Relaxed crystal structures

Hf2NbMn8Al (P3m1), relaxed in r2SCAN:
{"group": "P3m1", "cell": {"a": 5.045, "c": 8.286}, "sites": [["Hf", "1a", 0, 0, 0], ["Hf", "1b", "1/3", "2/3", 0.49], ["Nb", "1a", 0, 0, 0.6303], ["Mn", "1c", "2/3", "1/3", 0.065], ["Al", "1c", "2/3", "1/3", 0.5608], ["Mn", "3d", 0.4956, 0.5044, 0.812], ["Mn", "3d", 0.8376, 0.1624, 0.3077], ["Mn", "1b", "1/3", "2/3", 0.1217]]}
